Relaxed point defects in BeSi2Ni3 (P-3m1)

Each is one defect in a periodic cell, named by the atoms that it adds and removes. Nearby atoms may have rearranged, and its site needn't be the most stable one. Unless it was free, the lattice is the bulk crystal's, which may come from another functional.

One interstitial H atom (Be8HNi24Si16), relaxed in r2SCAN with the lattice free:
49
Lattice="7.7047 0 0 0 -0.0407 -9.5089 11.557 6.6749 -9.4803" pbc="T T T"
Si 7.7 4.404 -15.725
Si 11.563 4.403 -15.721
Ni 9.63 5.504 -15.116
Ni 13.484 5.53 -15.081
Be 13.485 3.305 -14.248
Be 15.422 6.654 -14.238
Be 19.25 6.654 -14.238
Ni 11.552 4.434 -13.383
Ni 15.42 4.436 -13.386
Si 13.486 5.537 -12.774
Si 17.338 5.563 -12.772
Ni 5.779 3.272 -11.88
Ni 9.634 3.317 -11.898
Ni 11.569 6.662 -11.854
Ni 15.399 6.657 -11.845
Si 5.781 1.056 -10.984
Si 9.636 1.078 -11.048
Si 7.734 4.386 -10.985
Si 11.535 4.382 -10.98
Ni 3.835 2.144 -10.352
Ni 7.724 2.152 -10.363
Ni 13.488 5.406 -10.423
Ni 9.638 5.531 -10.363
Be 5.78 3.282 -9.492
Be 9.632 3.351 -9.505
H 13.344 6.674 -9.484
Be 15.464 6.674 -9.484
Be 19.205 6.674 -9.484
Ni 5.785 1.101 -8.633
Ni 9.635 1.227 -8.573
Ni 11.576 4.481 -8.633
Ni 15.392 4.489 -8.644
Si 11.587 2.247 -8.011
Si 7.683 2.25 -8.016
Si 17.338 5.576 -8.013
Si 13.488 5.555 -7.948
Ni 3.842 -0.024 -7.152
Ni 0.012 -0.03 -7.143
Ni 5.782 3.316 -7.098
Ni 9.632 3.361 -7.116
Si 5.781 1.069 -6.224
Si 9.633 1.095 -6.222
Ni 3.863 2.196 -5.61
Ni 7.7 2.198 -5.613
Be 9.633 3.328 -4.748
Ni 1.927 1.103 -3.915
Ni 5.778 1.129 -3.88
Si 7.711 2.23 -3.275
Si 11.553 2.229 -3.272
